Relaxed surfaces of InHf3Ti4Fe16 (P-43m)

Miller indices refer to the conventional cell with roughly a = 6.9 Å. A slab's termination, or an adsorbate's site, needn't be the most stable one. Unless it was free, the lattice is the bulk crystal's, which may come from another functional.

A (100) slab (64 Fe, 12 Hf, 4 In and 16 Ti atoms, net moment 121.1 μB), relaxed in r2SCAN:
96
Lattice="6.9315 0 0 0 13.8631 0 0 0 28.8631" pbc="T T F"
In 6.859 13.844 7.543
Hf 3.504 10.409 7.708
Fe 2.53 0.779 8.405
Fe 0.782 2.554 8.407
Fe 6.104 4.303 8.409
Fe 4.324 6.116 8.392
Fe 2.681 7.831 8.428
Fe 0.906 9.582 8.397
Fe 6.078 11.271 8.394
Fe 4.323 13 8.42
Ti 1.757 5.182 9.233
Ti 5.124 1.768 9.263
Ti 5.273 8.642 9.296
Ti 1.721 12.147 9.288
Fe 4.325 4.339 10.039
Fe 6.09 6.058 10.043
Fe 0.843 0.872 10.118
Fe 2.583 2.602 10.056
Fe 0.883 7.782 10.077
Fe 2.608 9.529 10.122
Fe 4.338 11.263 10.128
Fe 6.053 13.004 10.141
Hf 3.454 0.008 10.996
Hf 6.927 3.47 10.979
Hf 3.479 6.923 10.983
Hf 0.005 10.399 10.998
Fe 6.051 0.875 11.836
Fe 4.319 2.61 11.822
Fe 2.601 4.326 11.817
Fe 0.872 6.064 11.809
Fe 6.081 7.789 11.814
Fe 0.86 12.998 11.834
Fe 4.343 9.527 11.851
Fe 2.603 11.266 11.851
Ti 1.695 1.706 12.739
Ti 5.232 5.226 12.734
Ti 1.717 8.639 12.734
Ti 5.219 12.157 12.74
Fe 4.319 0.872 13.57
Fe 6.058 2.606 13.562
Fe 0.868 4.331 13.554
Fe 2.606 6.064 13.556
Fe 4.339 7.794 13.564
Fe 6.072 9.533 13.572
Fe 0.866 11.261 13.578
Fe 2.598 12.996 13.578
In 6.925 0.001 14.437
Hf 3.463 3.467 14.424
In 0.006 6.932 14.426
Hf 3.469 10.398 14.439
Fe 2.592 0.862 15.299
Fe 0.86 2.602 15.291
Fe 6.066 4.33 15.285
Fe 4.333 6.065 15.285
Fe 2.612 7.803 15.293
Fe 0.873 9.538 15.301
Fe 6.064 11.262 15.309
Fe 4.325 12.995 15.307
Ti 5.215 1.707 16.129
Ti 1.713 5.225 16.123
Ti 5.237 8.637 16.124
Ti 1.699 12.157 16.13
Fe 0.851 0.857 17.049
Fe 2.589 2.595 17.012
Fe 4.328 4.335 17.012
Fe 6.071 6.067 17.029
Fe 0.88 7.807 17.027
Fe 2.613 9.542 17.041
Fe 4.33 11.257 17.046
Fe 6.059 12.996 17.054
Hf 6.926 3.467 17.866
Hf 3.477 6.939 17.867
Hf 0.004 10.401 17.884
Hf 3.453 13.855 17.88
Fe 4.324 2.597 18.741
Fe 2.593 4.332 18.735
Fe 0.879 6.073 18.722
Fe 6.089 7.803 18.745
Fe 6.049 0.85 18.786
Fe 4.348 9.533 18.807
Fe 2.606 11.271 18.824
Fe 0.841 12.99 18.82
Ti 1.659 1.71 19.567
Ti 5.211 5.215 19.575
Ti 1.808 8.7 19.6
Ti 5.174 12.114 19.63
Fe 4.25 0.899 20.435
Fe 2.608 6.068 20.443
Fe 6.026 2.65 20.466
Fe 0.854 4.339 20.469
Fe 4.401 7.711 20.458
Fe 6.15 9.485 20.456
Fe 0.827 11.234 20.454
Fe 2.608 13.048 20.471
Hf 3.427 3.477 21.155
In 0.073 6.913 21.32

A (100) slab (32 Fe, 6 Hf, 2 In and 8 Ti atoms, net moment 60.7 μB), relaxed in r2SCAN with the first 18 atoms held:
48
Lattice="6.9315 0 0 0 6.9315 0 0 0 27.996" pbc="T T F"
Fe 0.867 0.867 11.827
Fe 2.598 2.598 11.834
Fe 4.334 4.334 11.834
Fe 6.064 6.064 11.827
Ti 5.222 1.709 12.722
Ti 1.709 5.222 12.722
Fe 2.605 0.867 13.564
Fe 0.867 2.605 13.564
Fe 6.064 4.327 13.564
Fe 4.327 6.064 13.564
In 0 0 14.432
Hf 3.466 3.466 14.432
Fe 4.327 0.867 15.299
Fe 6.064 2.605 15.299
Fe 0.867 4.327 15.299
Fe 2.605 6.064 15.299
Ti 1.709 1.709 16.141
Ti 5.222 5.222 16.141
In 0 0 7.543
Hf 3.466 3.466 7.67
Fe 4.336 0.866 8.377
Fe 6.065 2.596 8.377
Fe 0.866 4.336 8.377
Fe 2.596 6.065 8.377
Ti 1.732 1.732 9.276
Ti 5.199 5.199 9.276
Fe 6.066 0.866 10.12
Fe 4.334 2.597 10.104
Fe 2.597 4.334 10.104
Fe 0.866 6.066 10.12
Hf 3.466 0 10.979
Hf 0 3.466 10.979
Fe 6.067 0.864 17.046
Fe 4.328 2.603 17.035
Fe 2.603 4.328 17.035
Fe 0.864 6.067 17.046
Hf 3.466 0 17.87
Hf 0 3.466 17.87
Fe 0.861 0.861 18.807
Fe 2.601 2.601 18.801
Fe 4.331 4.331 18.801
Fe 6.07 6.07 18.807
Ti 5.192 1.739 19.601
Ti 1.739 5.192 19.601
Fe 2.628 0.835 20.438
Fe 0.835 2.628 20.438
Fe 6.097 4.303 20.438
Fe 4.303 6.097 20.438

A (110) slab (48 Fe, 9 Hf, 3 In and 12 Ti atoms, net moment 90.4 μB), relaxed in r2SCAN with the first 24 atoms held:
72
Lattice="6.9315 0 0 0 9.8027 0 0 0 28.4778" pbc="T T F"
Hf 0 0 12.401
Fe 2.598 1.227 12.401
Ti 5.222 2.484 12.401
Fe 2.605 3.675 12.401
In 0 4.901 12.401
Fe 2.605 6.128 12.401
Ti 5.222 7.319 12.401
Fe 2.598 8.575 12.401
Fe 4.334 0 13.629
Fe 0.867 2.446 13.63
Fe 4.327 4.901 13.628
Fe 0.867 7.356 13.63
Fe 6.064 1.229 14.848
Ti 1.709 4.901 14.819
Fe 6.064 8.574 14.848
Ti 1.709 0 14.885
Hf 3.466 2.451 14.852
Fe 6.064 3.672 14.856
Fe 6.064 6.13 14.856
Hf 3.466 7.352 14.852
Fe 4.327 0 16.076
Fe 0.867 2.455 16.074
Fe 4.334 4.901 16.075
Fe 0.867 7.348 16.074
In 0.046 0 7.503
Fe 2.596 1.231 7.596
Fe 2.615 3.694 7.612
Hf 6.929 4.901 7.602
Fe 2.615 6.108 7.612
Fe 2.596 8.571 7.596
Ti 5.207 2.333 7.663
Ti 5.207 7.47 7.663
Fe 4.35 0 8.666
Fe 0.819 2.476 8.662
Fe 4.38 4.901 8.685
Fe 0.819 7.327 8.662
Ti 1.736 0 9.931
Fe 6.064 1.233 9.967
Hf 3.447 2.46 9.983
Fe 6.077 3.678 9.954
Ti 1.709 4.901 10.013
Fe 6.077 6.125 9.954
Hf 3.447 7.343 9.983
Fe 6.064 8.569 9.967
Fe 4.347 0 11.179
Fe 0.858 2.447 11.177
Fe 4.334 4.901 11.186
Fe 0.858 7.356 11.177
In 6.926 0 17.278
Fe 2.607 1.224 17.308
Ti 5.228 2.417 17.277
Fe 2.604 3.674 17.299
Hf 6.931 4.901 17.272
Fe 2.604 6.129 17.299
Ti 5.228 7.386 17.277
Fe 2.607 8.579 17.308
Fe 4.348 4.901 18.549
Fe 4.352 0 18.557
Fe 0.857 2.453 18.554
Fe 0.857 7.35 18.554
Ti 1.668 0 19.661
Hf 3.513 2.442 19.71
Ti 1.697 4.901 19.696
Hf 3.513 7.36 19.71
Fe 6.073 1.227 19.787
Fe 6.072 3.686 19.775
Fe 6.072 6.117 19.775
Fe 6.073 8.576 19.787
Fe 4.066 0 20.898
Fe 1.044 2.494 20.895
Fe 4.072 4.901 20.902
Fe 1.044 7.309 20.895

A (111) slab (48 Fe, 9 Hf, 3 In and 12 Ti atoms, net moment 91.6 μB), relaxed in r2SCAN with the first 32 atoms held:
72
Lattice="9.8027 0 0 4.9013 8.4894 0 0 0 27.06" pbc="T T F"
Ti 9.803 5.66 11.502
Ti 2.484 1.434 11.556
Ti 7.319 1.434 11.556
Ti 4.901 5.621 11.556
Fe 0 0 12.045
Fe 7.356 4.247 12.04
Fe 12.249 4.247 12.04
Fe 9.803 8.484 12.04
In 4.901 2.83 12.543
Hf 9.803 2.83 12.543
Hf 7.352 7.074 12.543
Hf 12.253 7.074 12.543
Fe 1.229 0.71 14.04
Fe 3.672 0.704 14.047
Fe 6.13 0.704 14.047
Fe 8.574 0.71 14.04
Fe 2.446 2.828 14.047
Fe 7.356 2.828 14.047
Fe 3.675 4.957 14.047
Fe 6.128 4.957 14.047
Fe 8.575 4.951 14.043
Fe 11.03 4.951 14.043
Fe 4.901 7.07 14.04
Fe 9.803 7.077 14.043
Ti 4.901 2.83 15.504
Ti 9.803 2.791 15.558
Ti 7.319 7.094 15.558
Ti 12.287 7.094 15.558
Fe 2.455 1.417 16.042
Fe 7.348 1.417 16.042
Fe 4.901 5.654 16.042
Fe 9.803 5.66 16.047
Ti 9.8 0.001 7.784
Ti 12.23 4.258 7.822
Fe 9.865 2.745 8.048
Fe 4.756 2.914 8.04
Fe 12.358 7.063 8.048
Fe 7.283 7.114 8.065
In 9.751 5.689 8.498
Hf 2.506 1.382 8.6
Hf 7.307 1.441 8.602
Hf 4.958 5.628 8.6
Fe 4.899 1.41 10.03
Fe 6.13 3.541 10.03
Fe 8.563 3.53 10.018
Fe 7.359 5.648 10.032
Fe 8.591 7.781 10.032
Fe 11.027 7.798 10.018
Fe 9.801 1.419 10.054
Fe 3.675 3.538 10.071
Fe 11.027 3.536 10.055
Fe 12.254 5.661 10.055
Fe 6.136 7.777 10.06
Fe 13.474 7.782 10.054
Hf 4.902 0.004 16.46
Hf 7.348 4.242 16.46
In 9.801 0.001 16.668
Hf 2.45 4.245 16.659
Fe 3.718 2.106 17.994
Fe 6.091 2.143 18.012
Fe 11.024 2.149 18.048
Fe 4.937 4.216 17.994
Fe 9.746 4.236 18.011
Fe 8.574 6.369 18.018
Fe 11.007 6.42 18.011
Fe 13.454 6.357 18.048
Fe 8.526 2.216 18.061
Fe 6.197 6.275 18.064
Fe 7.467 8.474 18.064
Fe 12.146 8.486 18.061
Ti 4.896 0.022 19.321
Ti 7.33 4.238 19.321

A (211) slab (64 Fe, 12 Hf, 4 In and 16 Ti atoms, net moment 122 μB), relaxed in r2SCAN with the first 36 atoms held:
96
Lattice="9.8027 0 0 0 12.0058 0 0 0 25.6179" pbc="T T F"
Fe 1.227 1.5 11.04
Fe 3.675 1.504 11.046
Fe 6.128 1.504 11.046
Fe 8.575 1.5 11.04
Fe 0 3.504 11.749
Fe 4.901 3.499 11.744
In 0 8.004 11.749
Hf 4.901 8.004 11.749
Fe 2.455 9.508 11.747
Fe 7.348 9.508 11.747
Ti 0 10.965 11.749
Ti 4.901 11.019 11.71
Fe 1.229 5.499 12.458
Fe 3.672 5.506 12.453
Fe 6.13 5.506 12.453
Fe 8.574 5.499 12.458
Hf 2.451 0 13.164
Hf 7.352 0 13.164
Fe 0 1.5 13.166
Fe 4.901 1.497 13.16
Ti 2.484 3.015 13.183
Ti 7.319 3.015 13.183
Fe 2.455 7.501 13.166
Fe 7.348 7.501 13.166
Fe 1.226 9.508 13.876
Fe 3.674 9.504 13.87
Fe 6.129 9.504 13.87
Fe 8.576 9.508 13.876
Ti 0 7.017 14.54
Hf 0 4.002 14.579
In 4.901 4.002 14.579
Fe 2.446 5.506 14.577
Fe 7.356 5.506 14.577
Ti 4.901 6.963 14.579
Fe 0 11.503 14.573
Fe 4.901 11.508 14.579
Fe 4.901 9.531 7.493
Fe 0 9.609 7.475
Fe 2.418 3.513 7.597
Fe 7.384 3.513 7.597
Hf 2.444 7.995 7.567
Hf 7.359 7.995 7.567
Ti 2.477 10.935 7.747
Ti 7.326 10.935 7.747
Fe 1.26 5.504 8.263
Fe 3.636 5.495 8.273
Fe 6.166 5.495 8.273
Fe 8.543 5.504 8.263
Hf 0 0.031 8.949
In 4.901 0.066 8.884
Fe 2.436 1.533 8.881
Fe 7.367 1.533 8.881
Ti 0 3.071 8.935
Ti 4.901 3.051 8.912
Fe 0 7.498 8.901
Fe 4.901 7.495 8.895
Fe 1.221 9.499 9.63
Fe 3.672 9.498 9.632
Fe 6.13 9.498 9.632
Fe 8.581 9.499 9.63
Fe 0 5.506 10.335
Fe 4.901 5.516 10.342
Fe 2.447 11.509 10.326
Fe 7.356 11.509 10.326
Hf 2.457 3.999 10.365
Hf 7.346 3.999 10.365
Ti 2.417 7.024 10.371
Ti 7.385 7.024 10.371
Fe 1.223 1.51 15.29
Fe 3.67 1.515 15.3
Fe 6.133 1.515 15.3
Fe 8.58 1.51 15.29
Fe 2.449 3.51 16.039
Fe 7.353 3.51 16.039
Fe 0 9.502 15.989
Fe 4.901 9.504 15.987
Ti 2.406 11.033 15.99
Ti 7.397 11.033 15.99
Hf 2.445 7.966 16.082
Hf 7.358 7.966 16.082
Fe 1.178 5.507 16.67
Fe 3.711 5.516 16.679
Fe 6.092 5.516 16.679
Fe 8.624 5.507 16.67
Hf 4.901 0.024 17.319
Ti 0 3.015 17.292
Ti 4.901 3.031 17.257
Fe 2.466 1.479 17.393
Fe 7.337 1.479 17.393
Fe 0 7.529 17.419
Fe 4.901 7.503 17.423
In 0 0.099 17.488
Fe 3.68 9.621 17.991
Fe 6.123 9.621 17.991
Fe 1.254 9.688 17.957
Fe 8.549 9.688 17.957

A (210) slab (64 Fe, 12 Hf, 4 In and 16 Ti atoms, net moment 121.4 μB), relaxed in r2SCAN with the first 38 atoms held:
96
Lattice="6.9315 0 0 0 15.4994 0 0 0 28.1711" pbc="T T F"
Hf 3.466 0 11.762
Hf 0 7.75 11.762
Fe 4.327 12.787 12.149
Fe 6.064 1.158 12.153
Fe 0.867 5.04 12.154
Fe 2.598 8.914 12.15
Ti 1.709 2.335 12.505
Ti 5.222 10.106 12.548
Fe 6.064 3.489 12.93
Fe 4.334 7.362 12.926
Fe 2.605 11.236 12.924
Fe 0.867 15.117 12.923
Hf 3.466 4.65 13.312
In 0 12.399 13.312
Fe 4.334 1.938 13.698
Fe 6.064 5.81 13.694
Fe 0.867 9.682 13.701
Fe 2.605 13.563 13.7
Ti 1.709 6.964 14.119
Ti 5.222 14.693 14.076
Fe 2.598 0.386 14.474
Fe 0.867 4.259 14.47
Fe 6.064 8.142 14.471
Fe 4.327 12.012 14.475
Hf 0 1.55 14.862
Hf 3.466 9.3 14.862
Fe 4.327 6.587 15.249
Fe 2.598 2.714 15.25
Fe 6.064 10.457 15.252
Fe 0.867 14.34 15.254
Ti 5.222 3.906 15.647
Ti 1.709 11.635 15.605
Fe 4.334 1.162 16.026
Fe 2.605 5.036 16.024
Fe 0.867 8.917 16.022
Fe 6.064 12.789 16.03
In 0 6.2 16.412
Hf 3.466 13.949 16.412
Fe 2.603 10.388 7.644
Ti 5.238 11.39 8.076
Fe 4.242 8.894 8.324
Fe 2.604 12.751 8.362
Hf 0.006 13.906 8.738
Hf 3.392 6.291 8.773
Fe 0.856 11.279 9.044
Fe 6.017 7.339 9.087
Fe 2.611 15.049 9.096
Fe 4.491 3.707 9.217
Ti 1.647 8.599 9.464
Ti 5.227 0.859 9.615
Fe 2.654 1.941 9.837
Fe 0.843 5.829 9.811
Fe 6.061 9.684 9.818
Fe 4.385 13.573 9.758
In 0.104 3.124 10.112
Hf 3.44 10.86 10.269
Fe 0.851 0.398 10.502
Fe 2.62 4.29 10.557
Fe 4.322 8.129 10.604
Fe 6.079 12.017 10.606
Ti 5.254 5.389 10.979
Ti 1.716 13.174 11.059
Fe 4.346 2.725 11.359
Fe 2.585 6.589 11.371
Fe 0.85 10.461 11.385
Fe 6.088 14.34 11.357
Fe 0.872 3.479 16.846
Fe 2.61 7.361 16.803
Fe 4.312 11.246 16.794
Fe 6.057 15.1 16.788
Ti 5.225 8.486 17.145
Ti 1.72 0.767 17.21
Fe 6.071 1.91 17.623
Fe 4.35 5.807 17.601
Fe 2.605 9.697 17.572
Fe 0.856 13.559 17.567
Hf 3.519 3.105 17.94
Hf 6.898 10.855 17.9
Fe 4.326 0.358 18.353
Fe 6.077 4.249 18.394
Fe 0.871 8.139 18.355
Fe 2.588 12.034 18.394
Ti 1.689 5.447 18.643
Ti 5.153 13.144 18.731
Fe 1.006 2.555 19.011
Fe 6.079 6.594 19.147
Fe 4.343 10.444 19.142
Fe 2.541 14.388 19.06
Hf 3.506 7.755 19.457
In 6.873 15.486 19.526
Fe 4.116 5.09 19.823
Fe 6.105 8.952 19.853
Fe 0.765 12.808 19.862
Ti 1.729 10.145 20.108
Fe 0.983 7.473 20.594
Fe 6.141 11.222 20.567
